Relaxed structures from a DFT study of C on As's site at the Ga core of the 90° Shockley partial in GaAs (F-43m)

They can include metastable forms and reference structures, such as a clean host or a free molecule. Learned potentials proposed many of the starting structures, and made any amorphous part.

The defect in the dipole's cell (As287CGa288, charge +2, net moment 1 μB), relaxed in r2SCAN:
576
Lattice="19.6274 -19.6999 0.0151 21.968 19.6999 -0.0305 0 0 16.0337" pbc="T T T"
As 20.441 -16.824 0.019
Ga 22.73 -15.991 0.024
As 15.681 -13.534 0.014
As 22.624 -13.536 0.014
Ga 18.001 -12.709 0.015
Ga 24.902 -12.674 0.007
As 10.977 -10.261 0.025
As 17.967 -10.246 0.007
Ga 20.287 -9.433 0.004
Ga 29.507 -6.205 0.014
Ga 8.602 -6.123 0.022
As 8.52 -3.656 0.028
As 29.563 -3.747 0.007
Ga 3.814 -2.872 0.024
Ga 1.119 0.419 0.033
As 35.448 2.823 0.005
As 7.635 2.888 0.002
Ga 37.761 3.707 -0.007
As 16.652 6.117 -0.01
As 30.596 6.099 0.03
As 23.572 6.162 -0.009
Ga 18.957 6.944 -0.013
Ga 32.935 6.947 0.001
Ga 25.905 6.973 -0.002
As 12.137 9.413 -0.015
As 19 9.403 -0.004
As 25.945 9.435 -0.003
Ga 14.432 10.211 0.02
Ga 21.301 10.245 -0.01
Ga 28.271 10.256 0.012
As 21.275 12.705 -0.011
As 28.252 12.726 -0.001
Ga 16.691 13.464 -0.013
Ga 23.579 13.534 -0.011
As 23.477 15.992 -0.017
Ga 18.854 16.797 -0.019
As 3.47 -0.418 0.1
Ga 8.004 0.43 0.098
Ga 30.581 3.613 0.082
As 14.406 12.647 0.064
Ga 31.874 -3.018 0.212
As 32.432 -0.629 0.723
As 34.726 -0.619 1.742
Ga 13.415 3.68 1.657
Ga 11.071 0.673 1.763
As 12.219 -3.599 1.879
Ga 14.623 -2.792 1.922
As 28.785 -0.479 1.941
As 15.027 -0.313 1.928
Ga 24.32 0.427 1.921
As 17.61 2.897 1.924
As 11.021 3.057 1.904
As 13.283 6.13 1.948
Ga 8.698 7.024 1.943
As 16.99 -16.818 2.017
Ga 19.293 -15.983 2.024
As 19.171 -13.531 2.017
As 26.047 -13.5 1.996
Ga 14.471 -12.752 2.019
Ga 21.476 -12.712 2.016
As 14.465 -10.267 2.012
As 21.438 -10.257 2.007
As 28.306 -10.25 1.988
Ga 30.619 -9.509 1.997
Ga 9.81 -9.409 2.033
Ga 16.798 -9.435 2.014
Ga 23.739 -9.431 2.007
As 30.608 -7.084 2.004
As 16.838 -6.961 2.011
As 23.767 -6.979 1.999
As 9.82 -6.914 2.022
Ga 19.177 -6.154 2.003
Ga 26.072 -6.173 1.996
Ga 12.168 -6.088 1.956
As 5.031 -3.672 2.035
As 19.301 -3.692 2.001
As 26.163 -3.717 1.99
Ga 35.108 -3.039 2.006
Ga 21.642 -2.859 1.99
Ga 28.469 -2.937 2.007
As 21.963 -0.412 1.967
Ga 39.285 0.43 1.979
Ga 17.415 0.454 1.974
As 4.249 2.873 2.014
As 24.618 2.872 1.977
Ga 34.156 3.567 2.01
Ga 19.949 3.7 1.957
Ga 26.997 3.665 1.992
Ga 6.495 3.764 1.982
As 20.105 6.149 1.99
As 27.079 6.134 1.996
As 34.099 6.068 1.997
Ga 29.429 6.933 2.04
Ga 15.555 6.978 1.984
Ga 22.419 6.982 1.992
As 15.575 9.412 2.017
As 22.463 9.44 1.995
As 29.456 9.422 2.016
Ga 17.866 10.232 1.999
Ga 24.78 10.266 1.998
As 17.832 12.68 2.002
As 24.761 12.728 1.996
Ga 20.117 13.519 1.994
Ga 27.079 13.563 2.004
As 20.01 15.974 1.985
Ga 22.29 16.814 1.986
As 21.979 19.273 1.999
Ga 32.892 -6.303 2.111
Ga 7.348 -2.799 2.068
Ga 4.672 0.43 2.082
As 31.704 2.768 2.135
As 32.856 -3.873 2.237
As 7.077 -0.338 2.223
Ga 31.03 0.393 2.449
As 11.765 -0.422 3.808
Ga 11.136 -2.833 3.941
As 38.085 -0.432 3.92
Ga 27.64 0.4 3.896
Ga 35.698 0.412 3.881
As 14.268 2.927 3.88
As 9.844 6.272 3.95
As 20.45 -16.823 4.028
Ga 22.738 -15.991 4.034
As 15.677 -13.545 4.019
As 22.622 -13.542 4.022
Ga 17.999 -12.717 4.019
Ga 24.909 -12.715 4.015
As 10.978 -10.271 4.03
As 17.969 -10.256 4.013
As 24.865 -10.272 4.009
Ga 27.159 -9.474 3.997
Ga 13.302 -9.404 4.009
Ga 20.289 -9.44 4.011
As 20.325 -6.982 4.003
As 27.158 -7.043 4.001
As 13.321 -6.911 3.989
Ga 29.469 -6.338 4.007
Ga 22.639 -6.155 4.002
Ga 15.667 -6.092 3.995
Ga 8.662 -6.036 4.035
As 29.46 -3.923 3.996
As 36.241 -3.772 4.029
As 22.755 -3.699 3.993
As 15.75 -3.603 3.981
As 8.674 -3.524 4.044
Ga 3.793 -2.878 4.029
Ga 25.072 -2.877 3.99
Ga 18.144 -2.846 3.99
As 3.484 -0.419 4.045
As 18.458 -0.401 4.006
As 25.338 -0.424 3.962
Ga 1.15 0.424 4.011
Ga 20.83 0.43 3.979
Ga 14.056 0.501 4.011
As 28.139 2.823 4.019
As 21.097 2.877 3.964
As 35.419 2.854 3.998
As 7.603 3.003 3.999
Ga 16.582 3.69 3.98
Ga 23.449 3.701 3.973
Ga 37.759 3.696 3.983
Ga 9.869 3.863 3.961
As 16.671 6.142 3.992
As 23.578 6.16 3.99
Ga 32.937 6.934 4.01
Ga 12.16 6.971 3.955
Ga 18.97 6.965 3.994
Ga 25.913 6.979 3.996
As 12.143 9.407 3.985
As 19.009 9.414 4
As 25.96 9.449 3.999
Ga 14.44 10.192 4.028
Ga 21.307 10.25 4
Ga 28.292 10.285 4.011
As 21.275 12.706 3.998
As 28.297 12.772 4.004
Ga 16.691 13.477 4.013
Ga 23.576 13.532 3.998
As 23.465 15.987 3.992
Ga 18.856 16.815 3.981
Ga 30.564 3.605 4.13
As 30.591 6.091 4.072
As 14.424 12.619 4.073
Ga 31.669 -3.046 4.24
Ga 8.069 0.617 4.332
As 31.15 -0.642 4.768
Ga 10.292 0.638 5.411
As 28.846 -0.629 5.756
As 34.782 -0.484 5.928
Ga 39.261 0.419 5.934
As 10.943 2.951 5.926
Ga 13.219 3.759 5.923
As 16.969 -16.825 6.022
Ga 19.281 -15.994 6.03
As 19.163 -13.538 6.027
As 26.05 -13.498 6.033
Ga 14.508 -12.709 6.023
Ga 21.47 -12.721 6.027
As 21.431 -10.266 6.019
As 14.483 -10.239 6.01
As 28.311 -10.248 6.003
Ga 30.624 -9.505 6.011
Ga 9.811 -9.413 6.034
Ga 16.809 -9.415 6.008
Ga 23.733 -9.443 6.013
As 30.611 -7.071 6.027
As 23.754 -6.994 6.008
As 9.823 -6.919 6.035
As 16.841 -6.946 5.991
Ga 26.059 -6.204 6.007
Ga 12.168 -6.085 6.016
Ga 19.18 -6.148 6.001
As 26.124 -3.758 6.004
As 5.003 -3.703 6.026
As 19.299 -3.69 5.985
As 12.223 -3.593 6.019
Ga 28.426 -3.035 5.983
Ga 21.64 -2.86 5.991
Ga 35.082 -2.948 6.016
Ga 7.307 -2.826 6.038
Ga 14.626 -2.801 6.033
As 21.949 -0.411 5.98
Ga 17.336 0.434 6.033
Ga 24.281 0.439 5.976
As 4.253 2.883 6.027
As 17.679 2.871 5.994
As 24.591 2.882 5.988
Ga 20.003 3.696 5.989
Ga 26.957 3.693 5.99
Ga 34.235 3.684 6.04
Ga 6.513 3.767 6.027
As 34.153 6.147 6.013
As 13.259 6.187 5.981
As 20.112 6.15 5.997
As 27.065 6.153 6.008
Ga 8.706 7.023 5.977
Ga 15.563 6.969 6.001
Ga 22.427 6.977 5.997
Ga 29.412 6.962 6.047
As 15.577 9.406 6.031
As 22.465 9.434 6.002
As 29.449 9.44 6.024
Ga 17.871 10.224 6.005
Ga 24.781 10.254 6.004
As 17.843 12.668 6.006
As 24.752 12.714 6.001
Ga 20.121 13.529 6
Ga 27.067 13.539 6.004
As 20.013 15.987 5.991
Ga 22.295 16.826 5.995
As 21.992 19.286 5.977
Ga 32.902 -6.294 6.087
As 14.931 -0.343 6.124
Ga 4.496 0.426 6.092
As 32.869 -3.86 6.168
As 6.794 -0.406 6.152
As 31.905 2.819 6.15
Ga 32.552 0.438 6.457
As 10.285 -0.39 7.708
Ga 10.836 -2.81 7.941
As 25.49 -0.419 7.918
Ga 27.889 0.415 7.887
Ga 35.937 0.387 7.884
Ga 9.875 3.801 7.944
As 20.449 -16.822 8.037
Ga 22.74 -15.99 8.044
As 15.681 -13.533 8.032
As 22.628 -13.535 8.032
Ga 18 -12.704 8.031
Ga 24.908 -12.677 8.027
As 10.976 -10.263 8.042
As 17.964 -10.239 8.021
As 24.883 -10.235 8.019
Ga 13.309 -9.43 8.02
Ga 20.286 -9.432 8.02
Ga 27.185 -9.432 8.01
As 13.35 -6.953 7.999
As 20.318 -6.971 8.011
As 27.202 -6.988 8.014
Ga 29.514 -6.219 8.03
Ga 8.598 -6.128 8.04
Ga 15.696 -6.144 8.009
Ga 22.637 -6.15 8.01
As 29.566 -3.757 8.023
As 36.233 -3.794 8.003
As 8.514 -3.66 8.048
As 15.818 -3.681 7.996
As 22.754 -3.688 8.001
Ga 3.814 -2.867 8.044
Ga 18.183 -2.872 8
Ga 25.077 -2.862 7.999
As 18.52 -0.427 7.98
As 38.238 -0.437 7.973
Ga 20.847 0.429 7.979
As 35.449 2.823 8.022
As 7.641 2.897 8.023
As 21.127 2.874 7.997
As 28.167 2.854 7.975
As 14.308 3.035 8.002
Ga 16.628 3.749 7.998
Ga 23.463 3.71 7.999
Ga 37.761 3.708 8.01
As 30.594 6.098 8.046
As 9.844 6.224 7.973
As 16.697 6.183 8.011
As 23.573 6.163 8.007
Ga 32.934 6.947 8.018
Ga 12.142 6.991 7.992
Ga 18.998 6.989 8.005
Ga 25.906 6.974 8.014
As 12.139 9.414 8.002
As 19.019 9.435 8.013
As 25.944 9.435 8.014
Ga 14.436 10.208 8.037
Ga 21.318 10.263 8.007
Ga 28.271 10.254 8.029
As 21.282 12.718 8.006
As 28.249 12.723 8.016
Ga 16.692 13.465 8.004
Ga 23.585 13.541 8.007
As 23.479 15.998 8.001
Ga 18.855 16.798 7.998
As 3.467 -0.415 8.121
Ga 1.118 0.42 8.052
Ga 7.944 0.437 8.134
Ga 30.576 3.613 8.098
As 14.408 12.645 8.081
Ga 31.875 -3.021 8.229
Ga 13.949 0.648 8.182
As 32.432 -0.63 8.74
Ga 11.559 0.646 9.495
As 34.726 -0.62 9.759
As 12.232 -3.589 9.893
Ga 24.325 0.429 9.932
As 10.97 2.977 9.949
As 16.991 -16.817 10.033
Ga 19.295 -15.982 10.039
As 19.172 -13.528 10.033
As 26.052 -13.501 10.02
Ga 14.47 -12.751 10.037
Ga 21.477 -12.711 10.033
As 14.464 -10.266 10.03
As 21.438 -10.256 10.023
As 28.31 -10.253 10.01
Ga 30.626 -9.523 10.028
Ga 9.811 -9.406 10.05
Ga 16.796 -9.431 10.031
Ga 23.74 -9.43 10.022
As 30.612 -7.094 10.026
As 16.834 -6.957 10.03
As 23.766 -6.978 10.014
As 9.824 -6.911 10.039
Ga 19.175 -6.155 10.019
Ga 26.072 -6.171 10.013
Ga 12.17 -6.079 9.972
As 19.3 -3.694 10.015
As 26.161 -3.715 10.004
Ga 35.108 -3.039 10.024
Ga 21.64 -2.858 10.005
Ga 28.469 -2.939 10.02
Ga 14.656 -2.832 9.98
As 28.783 -0.481 9.954
As 15.153 -0.403 10.024
As 21.971 -0.41 9.973
Ga 17.475 0.438 9.986
Ga 39.286 0.431 9.998
As 4.261 2.876 10.037
As 17.698 2.881 10.003
As 24.614 2.875 10
Ga 34.154 3.567 10.026
Ga 20.012 3.707 10.005
Ga 26.994 3.667 10.011
Ga 6.513 3.763 10.015
Ga 13.222 3.844 10.048
As 27.079 6.136 10.014
As 34.099 6.068 10.014
As 20.119 6.158 10.011
As 13.274 6.251 10.02
Ga 8.705 7.021 9.976
Ga 15.583 6.991 10.026
Ga 22.43 6.989 10.012
As 15.584 9.423 10.037
As 22.47 9.446 10.014
As 29.457 9.423 10.033
Ga 17.874 10.244 10.02
Ga 24.785 10.269 10.017
As 17.836 12.689 10.02
As 24.764 12.731 10.014
Ga 20.121 13.525 10.012
Ga 27.081 13.565 10.023
As 20.012 15.978 10.003
Ga 22.292 16.817 10.004
As 21.98 19.275 10.02
Ga 32.893 -6.305 10.128
As 5.033 -3.671 10.053
Ga 7.351 -2.797 10.093
Ga 4.666 0.43 10.108
Ga 29.429 6.935 10.057
As 31.702 2.768 10.151
As 32.856 -3.875 10.254
As 7.063 -0.339 10.26
Ga 31.028 0.393 10.464
As 11.813 -0.38 11.745
As 38.085 -0.431 11.937
Ga 27.639 0.4 11.911
Ga 35.698 0.412 11.897
As 20.45 -16.823 12.044
As 15.677 -13.545 12.036
As 22.622 -13.542 12.039
Ga 17.998 -12.717 12.035
Ga 24.909 -12.715 12.035
As 10.979 -10.269 12.047
As 17.969 -10.255 12.029
As 24.864 -10.271 12.026
Ga 27.159 -9.473 12.016
Ga 13.302 -9.4 12.027
Ga 20.288 -9.439 12.027
As 20.324 -6.981 12.02
As 27.157 -7.042 12.017
As 13.322 -6.906 12.008
Ga 29.469 -6.337 12.023
Ga 22.638 -6.153 12.017
Ga 15.674 -6.105 12.032
As 29.459 -3.923 12.011
As 36.241 -3.77 12.047
As 22.755 -3.697 12.008
As 15.767 -3.624 12.038
Ga 3.795 -2.878 12.047
Ga 18.16 -2.854 12.016
Ga 25.071 -2.874 12.006
Ga 11.172 -2.778 11.95
As 18.526 -0.412 12.015
As 25.336 -0.422 11.978
Ga 1.153 0.424 12.033
Ga 20.875 0.431 11.999
Ga 14.097 0.478 12.022
As 28.139 2.824 12.035
As 21.109 2.88 12.024
As 35.419 2.855 12.013
As 7.618 3.005 12.044
Ga 16.582 3.69 12.011
Ga 23.457 3.704 12.01
Ga 37.759 3.697 11.999
Ga 9.899 3.836 12.014
As 16.676 6.144 12.029
As 23.582 6.164 12.012
As 9.853 6.252 11.975
Ga 32.937 6.935 12.027
Ga 18.974 6.967 12.014
Ga 25.917 6.983 12.016
As 12.141 9.416 12.038
As 19.011 9.417 12.018
As 25.963 9.453 12.018
Ga 21.309 10.252 12.018
Ga 28.295 10.291 12.029
As 21.276 12.708 12.016
As 28.304 12.778 12.021
Ga 16.691 13.479 12.033
Ga 23.577 13.533 12.015
As 23.467 15.988 12.01
Ga 18.856 16.816 11.999
Ga 22.738 -15.991 12.051
Ga 8.67 -6.022 12.05
As 8.698 -3.509 12.058
As 3.486 -0.419 12.073
As 14.276 2.921 12.07
Ga 30.564 3.606 12.147
As 30.591 6.092 12.089
Ga 12.158 6.983 12.052
Ga 14.441 10.196 12.051
As 14.424 12.622 12.091
Ga 31.668 -3.046 12.256
Ga 8.087 0.616 12.352
As 31.149 -0.641 12.783
Ga 10.348 0.698 13.36
As 28.844 -0.627 13.772
As 34.781 -0.483 13.944
As 16.967 -16.826 14.038
Ga 19.278 -15.995 14.045
As 19.161 -13.539 14.043
Ga 14.508 -12.709 14.04
Ga 21.468 -12.721 14.042
As 21.43 -10.265 14.035
As 28.309 -10.25 14.021
As 14.483 -10.239 14.027
Ga 30.615 -9.486 14.044
Ga 16.812 -9.423 14.031
Ga 23.731 -9.441 14.028
As 16.848 -6.957 14.021
As 23.753 -6.992 14.024
Ga 19.184 -6.151 14.022
Ga 26.058 -6.201 14.022
Ga 12.172 -6.067 14.031
As 26.123 -3.756 14.019
As 5.009 -3.702 14.042
As 19.309 -3.693 14.011
As 12.223 -3.568 14.042
Ga 28.425 -3.032 13.997
Ga 21.649 -2.861 14.013
Ga 35.082 -2.947 14.033
Ga 7.317 -2.83 14.046
As 21.961 -0.413 14.013
Ga 24.289 0.438 14.001
Ga 39.259 0.419 13.952
Ga 17.424 0.452 14.016
As 4.246 2.879 14.046
As 24.601 2.882 14.016
As 11.043 2.967 13.978
Ga 19.957 3.699 14.035
Ga 26.964 3.694 14.012
Ga 6.501 3.766 14.049
As 13.279 6.104 14.041
As 20.108 6.148 14.018
As 34.153 6.147 14.03
As 27.069 6.155 14.027
Ga 8.707 7.017 13.995
Ga 15.545 6.973 14.037
Ga 22.424 6.976 14.017
As 15.575 9.407 14.05
As 22.463 9.432 14.021
As 29.453 9.444 14.041
Ga 17.869 10.22 14.024
Ga 24.78 10.254 14.022
As 17.842 12.665 14.025
As 24.753 12.714 14.018
Ga 20.119 13.527 14.018
Ga 27.069 13.541 14.02
As 20.012 15.986 14.008
Ga 22.294 16.824 14.012
As 21.99 19.285 13.995
As 26.048 -13.497 14.053
Ga 9.814 -9.407 14.051
As 30.606 -7.057 14.05
As 9.828 -6.911 14.051
Ga 32.9 -6.291 14.105
Ga 14.63 -2.796 14.082
As 15.037 -0.32 14.103
Ga 4.518 0.424 14.115
As 17.616 2.895 14.063
Ga 34.235 3.684 14.056
Ga 29.415 6.965 14.065
As 32.868 -3.858 14.185
As 6.822 -0.409 14.173
As 31.906 2.82 14.166
Ga 13.405 3.638 14.289
Ga 32.551 0.438 14.473
As 10.423 -0.352 15.729
As 25.493 -0.421 15.943
Ga 27.891 0.414 15.907
Ga 35.936 0.387 15.901
Ga 9.857 3.795 15.93
As 24.878 -10.233 16.034
Ga 13.31 -9.428 16.035
Ga 27.18 -9.43 16.023
As 13.35 -6.95 16.014
As 20.322 -6.973 16.031
As 27.2 -6.986 16.029
Ga 22.64 -6.151 16.029
Ga 15.696 -6.146 16.03
As 36.232 -3.795 16.02
As 15.829 -3.679 16.023
As 22.758 -3.691 16.022
Ga 18.194 -2.86 16.021
Ga 25.08 -2.863 16.018
Ga 10.838 -2.796 15.976
As 18.516 -0.417 16.015
As 38.236 -0.437 15.989
Ga 20.844 0.426 16.009
Ga 14.46 1.076 16.018
As 21.118 2.871 16.016
As 28.174 2.853 15.994
C 14.334 3.03 15.999
Ga 16.277 3.672 16.006
Ga 23.455 3.709 16.018
As 9.853 6.223 15.986
Ga 12.16 6.988 16.004
